Relaxed surfaces of AsMo5Ba6O24 (P-1)

Miller indices refer to the conventional cell with roughly a = 7.9 Å, b = 12.5 Å, c = 14.0 Å, alpha = 79.7°, beta = 73.6°, gamma = 108.4°. A slab's termination, or an adsorbate's site, needn't be the most stable one. Unless it was free, the lattice is the bulk crystal's, which may come from another functional.

A (001) slab with H added as an adsorbate (2 As, 12 Ba, 1 H, 10 Mo and 48 O atoms, net moment 1 μB), relaxed in r2SCAN with the first 24 atoms held:
73
Lattice="7.9215 0 0 3.9195 11.8688 0 0 0 27.3909" pbc="T T F"
O 6.296 4.488 6.726
O 2.386 0.636 6.808
O 7.51 1.253 6.804
O 3.499 5.227 6.756
O 10.228 8.593 6.779
O 7.424 9.155 6.822
Ba 4.94 0.991 7.699
Mo 4.924 4.913 7.733
Ba 8.855 4.929 7.658
Ba 4.845 8.886 7.736
Mo 0.992 0.972 7.814
Mo 8.841 8.874 7.809
O 5.383 6.413 8.592
O 1.355 2.484 8.714
O 4.545 3.484 8.748
O 8.523 7.361 8.731
O 9.184 10.371 8.741
O 4.557 11.384 8.797
O 6.485 1.536 9.832
O 7.378 4.378 9.833
O 3.367 0.464 9.854
O 2.612 5.601 9.903
O 3.309 8.369 9.89
O 6.451 9.44 9.85
Mo 6.915 2.962 10.798
Ba 6.881 6.888 10.831
As 2.821 7.056 10.801
Mo 6.839 10.888 10.802
Ba 2.958 2.955 10.916
Ba 10.766 10.901 10.92
O 4.168 6.403 11.669
O 8.287 2.527 11.824
O 5.524 3.46 11.764
O 9.424 7.377 11.773
O 8.208 10.427 11.811
O 5.44 11.271 11.82
O 6.248 0.541 13.144
O 3.535 1.43 13.085
O 6.264 8.362 13.066
O 3.499 9.276 13.092
O 2.289 4.479 13.175
O 7.447 5.345 13.164
Ba 0.969 0.982 13.966
As 4.867 0.969 14.021
Ba 4.867 4.824 13.956
Ba 8.837 8.958 13.97
Mo 4.893 8.835 14.07
Mo 8.838 4.94 14.174
O 5.235 2.325 15.011
O 8.343 11.518 15.013
O 9.288 6.377 15.132
O 4.471 7.411 15.056
O 5.355 10.232 15.062
O 8.478 3.52 15.198
O 6.511 5.367 16.145
O 7.495 0.443 16.223
O 3.263 4.434 16.25
O 10.371 9.432 16.197
O 7.355 8.273 16.352
O 2.325 1.582 16.459
Ba 6.581 2.747 17.052
Ba 6.986 10.878 17.088
Mo 10.896 10.873 17.131
Mo 2.705 3.098 17.239
Mo 6.995 6.734 17.173
Ba 3.033 7.08 17.187
O 8.432 6.224 18.122
O 4.329 10.359 18.118
O 9.541 11.392 18.127
O 9.119 3.673 18.228
H 8.884 4.655 18.242
O 5.622 7.009 18.218
O 4.013 2.764 18.319

A (001) slab with H added as an adsorbate (2 As, 12 Ba, 1 H, 10 Mo and 48 O atoms, net moment 1 μB), relaxed in r2SCAN with the first 24 atoms held:
73
Lattice="7.9215 0 0 3.9195 11.8688 0 0 0 27.3909" pbc="T T F"
O 6.296 4.488 6.726
O 2.386 0.636 6.808
O 7.51 1.253 6.804
O 3.499 5.227 6.756
O 10.228 8.593 6.779
O 7.424 9.155 6.822
Ba 4.94 0.991 7.699
Mo 4.924 4.913 7.733
Ba 8.855 4.929 7.658
Ba 4.845 8.886 7.736
Mo 0.992 0.972 7.814
Mo 8.841 8.874 7.809
O 5.383 6.413 8.592
O 1.355 2.484 8.714
O 4.545 3.484 8.748
O 8.523 7.361 8.731
O 9.184 10.371 8.741
O 4.557 11.384 8.797
O 6.485 1.536 9.832
O 7.378 4.378 9.833
O 3.367 0.464 9.854
O 2.612 5.601 9.903
O 3.309 8.369 9.89
O 6.451 9.44 9.85
Mo 6.919 2.962 10.801
Ba 6.852 6.902 10.831
As 2.813 7.053 10.795
Mo 6.845 10.889 10.799
Ba 2.973 2.95 10.919
Ba 10.783 10.896 10.92
O 4.155 6.404 11.678
O 8.3 2.542 11.823
O 5.53 3.459 11.77
O 9.412 7.374 11.762
O 8.219 10.43 11.801
O 5.456 11.287 11.823
O 6.294 0.558 13.106
O 3.585 1.462 13.145
O 2.287 4.484 13.124
O 7.409 5.377 13.085
O 6.235 8.393 13.141
O 3.499 9.258 13.138
Ba 8.831 8.932 13.921
Ba 0.956 0.97 13.969
As 4.942 0.979 14.032
Ba 4.862 4.775 14.015
Mo 8.804 4.946 14.075
Mo 4.863 8.831 14.164
O 8.465 11.472 14.976
O 5.369 2.276 15.064
O 8.363 3.555 15.086
O 9.214 6.37 15.069
O 4.409 7.396 15.12
O 5.227 10.266 15.166
O 7.164 8.399 16.121
O 3.343 4.349 16.233
O 10.447 9.353 16.215
O 2.322 1.462 16.26
O 7.478 0.331 16.429
O 6.338 5.49 16.361
Ba 7.155 11.011 17.031
Ba 6.76 2.897 17.122
Mo 2.84 2.903 17.169
Ba 2.731 6.702 17.189
Mo 6.693 7.038 17.164
Mo 11.026 10.681 17.205
O 5.251 7.547 18.108
O 4.203 2.4 18.161
O 1.484 3.406 18.16
O 8.067 6.782 18.214
H 4.83 9.114 18.213
O 4.617 10.1 18.182
O 9.725 11.015 18.294

A (001) slab with H added as an adsorbate (2 As, 12 Ba, 1 H, 10 Mo and 48 O atoms, net moment 1 μB), relaxed in r2SCAN with the first 24 atoms held:
73
Lattice="7.9215 0 0 3.9195 11.8688 0 0 0 27.3909" pbc="T T F"
O 6.296 4.488 6.726
O 2.386 0.636 6.808
O 7.51 1.253 6.804
O 3.499 5.227 6.756
O 10.228 8.593 6.779
O 7.424 9.155 6.822
Ba 4.94 0.991 7.699
Mo 4.924 4.913 7.733
Ba 8.855 4.929 7.658
Ba 4.845 8.886 7.736
Mo 0.992 0.972 7.814
Mo 8.841 8.874 7.809
O 5.383 6.413 8.592
O 1.355 2.484 8.714
O 4.545 3.484 8.748
O 8.523 7.361 8.731
O 9.184 10.371 8.741
O 4.557 11.384 8.797
O 6.485 1.536 9.832
O 7.378 4.378 9.833
O 3.367 0.464 9.854
O 2.612 5.601 9.903
O 3.309 8.369 9.89
O 6.451 9.44 9.85
Mo 6.909 2.964 10.805
Ba 6.858 6.893 10.832
As 2.808 7.056 10.792
Mo 6.847 10.889 10.806
Ba 2.954 2.975 10.902
Ba 10.793 10.88 10.898
O 4.146 6.394 11.673
O 9.402 7.361 11.749
O 8.29 2.53 11.818
O 5.528 3.462 11.792
O 8.224 10.435 11.818
O 5.445 11.272 11.814
O 3.543 1.315 12.961
O 6.312 0.608 13.087
O 7.437 5.355 13.134
O 6.202 8.368 13.078
O 3.47 9.267 13.077
O 2.285 4.419 13.214
As 4.847 0.776 13.856
Ba 0.986 0.995 13.999
Ba 4.842 4.92 14.021
Ba 8.819 8.834 13.96
Mo 4.844 8.859 14.096
Mo 8.799 4.901 14.165
O 8.36 11.363 14.863
O 5.068 2.164 15.018
O 5.273 10.303 15.042
O 8.35 3.476 15.139
O 9.235 6.327 15.129
O 4.405 7.429 15.067
H 4.217 2.042 15.508
O 7.188 8.353 16.146
O 10.437 9.452 16.119
O 7.404 0.539 16.205
O 6.46 5.383 16.184
O 2.7 1.607 16.268
O 3.248 4.493 16.367
Mo 6.837 6.879 17.107
Ba 6.935 10.866 17.082
Mo 10.879 10.906 17.075
Ba 2.877 7.028 17.242
Ba 6.812 2.917 17.264
Mo 2.841 3.049 17.335
O 8.238 6.588 18.118
O 5.443 7.2 18.116
O 4.331 10.488 18.078
O 9.48 11.288 18.066
O 1.361 3.251 18.256
O 4.238 2.77 18.352

A (001) slab with H added as an adsorbate (2 As, 12 Ba, 1 H, 10 Mo and 48 O atoms, net moment 1 μB), relaxed in r2SCAN with the first 24 atoms held:
73
Lattice="7.9215 0 0 3.9195 11.8688 0 0 0 27.3909" pbc="T T F"
O 6.296 4.488 6.726
O 2.386 0.636 6.808
O 7.51 1.253 6.804
O 3.499 5.227 6.756
O 10.228 8.593 6.779
O 7.424 9.155 6.822
Ba 4.94 0.991 7.699
Mo 4.924 4.913 7.733
Ba 8.855 4.929 7.658
Ba 4.845 8.886 7.736
Mo 0.992 0.972 7.814
Mo 8.841 8.874 7.809
O 5.383 6.413 8.592
O 1.355 2.484 8.714
O 4.545 3.484 8.748
O 8.523 7.361 8.731
O 9.184 10.371 8.741
O 4.557 11.384 8.797
O 6.485 1.536 9.832
O 7.378 4.378 9.833
O 3.367 0.464 9.854
O 2.612 5.601 9.903
O 3.309 8.369 9.89
O 6.451 9.44 9.85
Mo 6.917 2.96 10.801
Ba 6.864 6.91 10.83
As 2.807 7.057 10.793
Mo 6.831 10.893 10.804
Ba 2.95 2.968 10.896
Ba 10.782 10.877 10.912
O 4.157 6.403 11.664
O 8.279 2.513 11.838
O 5.521 3.436 11.771
O 9.41 7.378 11.76
O 8.197 10.452 11.827
O 5.445 11.305 11.825
O 6.235 0.478 13.11
O 3.535 1.488 13.118
O 2.305 4.476 13.108
O 7.452 5.359 13.06
O 6.226 8.382 13.118
O 3.482 9.255 13.095
As 4.821 0.812 13.941
Ba 4.89 4.844 13.972
Ba 8.833 8.907 13.985
Ba 0.963 0.994 14.054
Mo 8.832 4.934 14.074
Mo 4.854 8.861 14.124
O 8.276 11.396 14.925
O 5.29 2.124 15.071
O 8.402 3.519 15.074
O 9.252 6.354 15.059
O 4.444 7.432 15.104
O 5.279 10.309 15.071
H 5.951 1.644 15.633
O 3.401 4.447 16.126
O 6.44 5.401 16.098
O 10.503 9.505 16.161
O 7.175 0.684 16.303
O 7.299 8.335 16.277
O 2.536 1.588 16.505
Mo 6.785 6.833 17.107
Ba 6.899 10.886 17.144
Mo 10.812 10.968 17.148
Mo 3.251 3.056 17.235
Ba 2.82 6.902 17.187
Ba 7.423 3.276 17.483
O 4.807 2.77 18.011
O 8.114 6.276 18.123
O 5.367 7.153 18.087
O 4.318 10.681 18.119
O 9.409 11.134 18.177
O 2.056 3.6 18.405

A (001) slab (2 As, 12 Ba, 10 Mo and 48 O atoms, net moment 2 μB), relaxed in r2SCAN with the first 24 atoms held:
72
Lattice="7.9215 0 0 3.9195 11.8688 0 0 0 27.3909" pbc="T T F"
O 6.296 4.488 6.726
O 2.386 0.636 6.808
O 7.51 1.253 6.804
O 3.499 5.227 6.756
O 10.228 8.593 6.779
O 7.424 9.155 6.822
Ba 4.94 0.991 7.699
Mo 4.924 4.913 7.733
Ba 8.855 4.929 7.658
Ba 4.845 8.886 7.736
Mo 0.992 0.972 7.814
Mo 8.841 8.874 7.809
O 5.383 6.413 8.592
O 1.355 2.484 8.714
O 4.545 3.484 8.748
O 8.523 7.361 8.731
O 9.184 10.371 8.741
O 4.557 11.384 8.797
O 6.485 1.536 9.832
O 7.378 4.378 9.833
O 3.367 0.464 9.854
O 2.612 5.601 9.903
O 3.309 8.369 9.89
O 6.451 9.44 9.85
Mo 6.903 2.963 10.803
Ba 6.852 6.889 10.837
As 2.793 7.058 10.786
Mo 6.846 10.89 10.801
Ba 2.93 2.997 10.886
Ba 10.795 10.872 10.919
O 4.134 6.398 11.674
O 9.39 7.379 11.741
O 8.265 2.509 11.832
O 5.497 3.435 11.765
O 8.213 10.478 11.834
O 5.477 11.337 11.83
O 2.277 4.406 13.136
O 7.43 5.33 13.071
O 6.218 8.371 13.074
O 3.484 9.229 13.069
O 6.308 0.457 13.164
O 3.641 1.44 13.226
Ba 4.845 4.84 14.016
Ba 8.822 8.836 13.984
As 4.982 0.78 14.117
Ba 0.922 0.948 14.066
Mo 8.793 4.876 14.099
Mo 4.849 8.817 14.104
O 5.157 2.239 14.995
O 4.406 7.373 15.047
O 8.381 11.339 15.012
O 8.317 3.46 15.068
O 9.207 6.302 15.072
O 5.242 10.267 15.055
O 7.133 8.323 16.099
O 7.17 0.475 16.175
O 3.229 4.352 16.151
O 6.415 5.354 16.194
O 10.432 9.334 16.165
O 2.39 1.423 16.312
Mo 6.781 6.869 17.088
Mo 10.775 10.831 17.097
Mo 2.851 2.924 17.168
Ba 6.841 2.909 17.244
Ba 2.835 6.845 17.204
Ba 6.849 10.819 17.167
O 4.276 2.611 18.144
O 8.186 6.593 18.097
O 5.388 7.211 18.094
O 4.272 10.552 18.085
O 9.387 11.11 18.128
O 1.479 3.352 18.175
